Relaxed crystal structures

Sc4Hf2N5 (C2/m), relaxed in r2SCAN:
{"group": "C2/m", "cell": {"a": 5.54, "b": 9.601, "c": 5.535, "beta": 109.92}, "sites": [["Hf", "4i", 0.236, 0, 0.2631], ["Sc", "8j", 0.2569, 0.3246, 0.253], ["N", "4g", 0, 0.1628, 0], ["N", "2c", 0, 0, 0.5], ["N", "4h", 0, 0.6636, 0.5]]}

Li15Hf8N16 (P3m1), relaxed in r2SCAN:
{"group": "P3m1", "cell": {"a": 6.487, "c": 10.817}, "sites": [["Hf", "1a", 0, 0, 0], ["Hf", "3d", 0.5003, 0.4997, -0.0131], ["Hf", "1a", 0, 0, 0.4924], ["Hf", "3d", 0.5017, 0.4983, 0.4818], ["N", "1c", "2/3", "1/3", 0.0899], ["N", "3d", 0.1678, 0.8322, 0.1006], ["N", "1c", "2/3", "1/3", 0.5965], ["N", "3d", 0.1677, 0.8323, 0.5994], ["N", "1b", "1/3", "2/3", 0.3742], ["N", "3d", 0.8375, 0.1625, 0.3806], ["N", "1b", "1/3", "2/3", 0.8761], ["N", "3d", 0.8338, 0.1662, 0.8777], ["Li", "3d", 0.16, 0.84, 0.2934], ["Li", "1c", "2/3", "1/3", 0.7961], ["Li", "3d", 0.1639, 0.8361, 0.7963], ["Li", "1b", "1/3", "2/3", 0.1817], ["Li", "3d", 0.8095, 0.1905, 0.1946], ["Li", "1b", "1/3", "2/3", 0.6779], ["Li", "3d", 0.8311, 0.1689, 0.6786]]}

Zn17Hf18N36 (P3m1), relaxed in r2SCAN:
{"group": "P3m1", "cell": {"a": 9.736, "c": 10.556}, "sites": [["Hf", "3d", 0.2221, 0.7779, 0.0004], ["Hf", "3d", 0.5555, 0.4445, 0], ["Hf", "3d", 0.891, 0.109, 0.0037], ["Hf", "3d", 0.2216, 0.7784, 0.5048], ["Hf", "3d", 0.5551, 0.4449, 0.4996], ["Hf", "3d", 0.8909, 0.1091, 0.4909], ["N", "1a", 0, 0, 0.0866], ["N", "1b", "1/3", "2/3", 0.0936], ["N", "1c", "2/3", "1/3", 0.0923], ["N", "6e", 0.3336, -0.0008, 0.0932], ["N", "1a", 0, 0, 0.5901], ["N", "1b", "1/3", "2/3", 0.5975], ["N", "1c", "2/3", "1/3", 0.5914], ["N", "6e", 0.3346, 0.0027, 0.5932], ["Zn", "1b", "1/3", "2/3", 0.2778], ["Zn", "1c", "2/3", "1/3", 0.275], ["Zn", "6e", 0.3262, -0.0043, 0.2758], ["Zn", "1a", 0, 0, 0.7734], ["Zn", "1b", "1/3", "2/3", 0.7784], ["Zn", "1c", "2/3", "1/3", 0.7742], ["Zn", "6e", 0.3332, 0.0022, 0.7754], ["N", "3d", 0.1168, 0.8832, 0.3799], ["N", "3d", 0.4443, 0.5557, 0.3738], ["N", "3d", 0.778, 0.222, 0.3703], ["N", "3d", 0.1117, 0.8883, 0.8716], ["N", "3d", 0.4447, 0.5553, 0.8732], ["N", "3d", 0.7773, 0.2227, 0.8723]]}

Zn19Hf20N40 (Cm), relaxed in r2SCAN:
{"group": "Cm", "cell": {"a": 11.964, "b": 16.225, "c": 11.241, "beta": 118.05}, "sites": [["Zn", "4b", -0.0003, 0.1965, 0.0024], ["Zn", "4b", 0, 0.4001, 0], ["Zn", "2a", 0.0005, 0, 0.4994], ["Zn", "4b", 0.0008, 0.1993, 0.4997], ["Zn", "4b", -0.0001, 0.4002, 0.5001], ["Zn", "2a", -0.0032, 0.5, 0.2478], ["Zn", "4b", -0.0001, 0.1004, 0.2433], ["Zn", "4b", 0.0004, 0.2995, 0.2479], ["Zn", "2a", 0.0015, 0.5, 0.7497], ["Zn", "4b", -0.0001, 0.0963, 0.7513], ["Zn", "4b", 0.0001, 0.2997, 0.7491], ["Hf", "2a", 0.2155, 0, 0.2703], ["Hf", "4b", 0.2295, 0.1993, 0.2801], ["Hf", "4b", 0.2246, 0.4002, 0.2778], ["Hf", "2a", 0.2291, 0, 0.7813], ["Hf", "4b", 0.2247, 0.1998, 0.7787], ["Hf", "4b", 0.2284, 0.4017, 0.782], ["Hf", "2a", 0.224, 0.5, 0.5279], ["Hf", "4b", 0.2249, 0.0999, 0.5274], ["Hf", "4b", 0.2243, 0.3001, 0.5284], ["Hf", "2a", 0.228, 0.5, 0.0267], ["Hf", "4b", 0.2156, 0.0981, 0.0251], ["Hf", "4b", 0.2241, 0.2994, 0.0285], ["N", "2a", 0.811, 0, 0.905], ["N", "4b", 0.8174, 0.2006, 0.9088], ["N", "4b", 0.8177, 0.3992, 0.9089], ["N", "2a", 0.8175, 0, 0.4081], ["N", "4b", 0.8185, 0.1982, 0.4102], ["N", "4b", 0.8178, 0.4009, 0.4082], ["N", "2a", 0.814, 0.5, 0.1562], ["N", "4b", 0.8176, 0.1007, 0.1583], ["N", "4b", 0.8179, 0.3003, 0.1568], ["N", "2a", 0.8189, 0.5, 0.6557], ["N", "4b", 0.8175, 0.0996, 0.6574], ["N", "4b", 0.8172, 0.3, 0.6579], ["N", "2a", 0.1046, 0, 0.8756], ["N", "4b", 0.0955, 0.1997, 0.8803], ["N", "4b", 0.0961, 0.3994, 0.8812], ["N", "2a", 0.0957, 0, 0.38], ["N", "4b", 0.0977, 0.2005, 0.3819], ["N", "4b", 0.0963, 0.4001, 0.3808], ["N", "2a", 0.0961, 0.5, 0.132], ["N", "4b", 0.1045, 0.1055, 0.1393], ["N", "4b", 0.0978, 0.3007, 0.1317], ["N", "2a", 0.0966, 0.5, 0.6298], ["N", "4b", 0.0977, 0.1, 0.6304], ["N", "4b", 0.0965, 0.2997, 0.6308]]}

BeHfN2 (Cm), relaxed in r2SCAN:
{"group": "Cm", "cell": {"a": 5.744, "b": 3.048, "c": 4.903, "beta": 85.63}, "sites": [["Hf", "2a", 0, 0, 0], ["N", "2a", 0.3127, 0, 0.2096], ["Be", "2a", 0.265, 0, 0.5385], ["N", "2a", 0.6896, 0, 0.7209]]}

Ba17Hf18N36 (P4mm), relaxed in r2SCAN:
{"group": "P4mm", "cell": {"a": 12.361, "c": 8.432}, "sites": [["Ba", "4e", 0.3289, 0, 0.8451], ["Ba", "4d", 0.3337, 0.3337, 0.848], ["Ba", "1b", 0.5, 0.5, 0.1482], ["Ba", "4d", 0.1579, 0.1579, 0.1389], ["Ba", "4f", 0.1659, 0.5, 0.146], ["Hf", "1a", 0, 0, 0.4368], ["Hf", "4e", 0.3322, 0, 0.412], ["Hf", "4d", 0.3328, 0.3328, 0.4108], ["Hf", "1b", 0.5, 0.5, 0.5796], ["Hf", "4d", 0.168, 0.168, 0.5875], ["Hf", "4f", 0.1662, 0.5, 0.5814], ["N", "1a", 0, 0, 0.2043], ["N", "4e", 0.3308, 0, 0.1766], ["N", "4d", 0.3348, 0.3348, 0.1761], ["N", "1b", 0.5, 0.5, 0.8159], ["N", "4d", 0.1816, 0.1816, 0.8202], ["N", "4f", 0.1647, 0.5, 0.8163], ["N", "4e", 0.1696, 0, 0.5098], ["N", "2c", 0.5, 0, 0.4941], ["N", "8g", 0.1669, 0.3337, 0.4954], ["N", "4f", 0.3335, 0.5, 0.4965]]}

MgHfN2 (P3m1), relaxed in r2SCAN:
{"group": "P3m1", "cell": {"a": 3.25, "c": 5.433}, "sites": [["Hf", "1a", 0, 0, 0], ["N", "1b", "1/3", "2/3", 0.1786], ["Mg", "1b", "1/3", "2/3", 0.55], ["N", "1c", "2/3", "1/3", 0.7441]]}

Zn19Hf20N40 (Cm), relaxed in r2SCAN:
{"group": "Cm", "cell": {"a": 11.955, "b": 16.191, "c": 11.268, "beta": 117.87}, "sites": [["Zn", "2a", 0.929, 0, 0.249], ["Zn", "2a", -0.0102, 0, 0.0051], ["Zn", "4b", -0.0075, 0.1971, 0.0057], ["Zn", "4b", -0.0097, 0.3972, 0.0061], ["Zn", "2a", -0.0075, 0, 0.5178], ["Zn", "4b", -0.0086, 0.2004, 0.4984], ["Zn", "4b", -0.0114, 0.3989, 0.5016], ["Zn", "2a", -0.0093, 0.5, 0.2552], ["Zn", "4b", -0.0086, 0.2966, 0.2598], ["Zn", "2a", -0.0128, 0.5, 0.7463], ["Zn", "4b", -0.0067, 0.1002, 0.758], ["Zn", "4b", -0.008, 0.3, 0.7562], ["Hf", "2a", 0.2046, 0, 0.2764], ["Hf", "4b", 0.2069, 0.1976, 0.2799], ["Hf", "4b", 0.2147, 0.3989, 0.2813], ["Hf", "2a", 0.219, 0, 0.7838], ["Hf", "4b", 0.2152, 0.2005, 0.7821], ["Hf", "4b", 0.216, 0.3999, 0.7812], ["Hf", "2a", 0.215, 0.5, 0.5313], ["Hf", "4b", 0.2109, 0.1006, 0.5273], ["Hf", "4b", 0.2212, 0.2994, 0.5342], ["Hf", "2a", 0.1997, 0.5, 0.0208], ["Hf", "4b", 0.2192, 0.1004, 0.0355], ["Hf", "4b", 0.2231, 0.3019, 0.038], ["N", "2a", 0.8061, 0, 0.9112], ["N", "4b", 0.8096, 0.1992, 0.9124], ["N", "4b", 0.8093, 0.3995, 0.9102], ["N", "2a", 0.8096, 0, 0.4104], ["N", "4b", 0.8092, 0.2002, 0.4103], ["N", "4b", 0.8057, 0.4005, 0.4099], ["N", "2a", 0.8093, 0.5, 0.1635], ["N", "4b", 0.8057, 0.0948, 0.1603], ["N", "4b", 0.8097, 0.299, 0.1641], ["N", "2a", 0.8065, 0.5, 0.6595], ["N", "4b", 0.8106, 0.0981, 0.6641], ["N", "4b", 0.8098, 0.2996, 0.664], ["N", "2a", 0.09, 0, 0.8851], ["N", "4b", 0.0903, 0.2012, 0.8872], ["N", "4b", 0.0853, 0.3997, 0.8832], ["N", "2a", 0.0938, 0, 0.3962], ["N", "4b", 0.0965, 0.2054, 0.3946], ["N", "4b", 0.0889, 0.4006, 0.3866], ["N", "2a", 0.0827, 0.5, 0.1344], ["N", "4b", 0.094, 0.0994, 0.1302], ["N", "4b", 0.0884, 0.3, 0.1358], ["N", "2a", 0.0873, 0.5, 0.6338], ["N", "4b", 0.0877, 0.101, 0.6374], ["N", "4b", 0.0889, 0.3009, 0.6366]]}
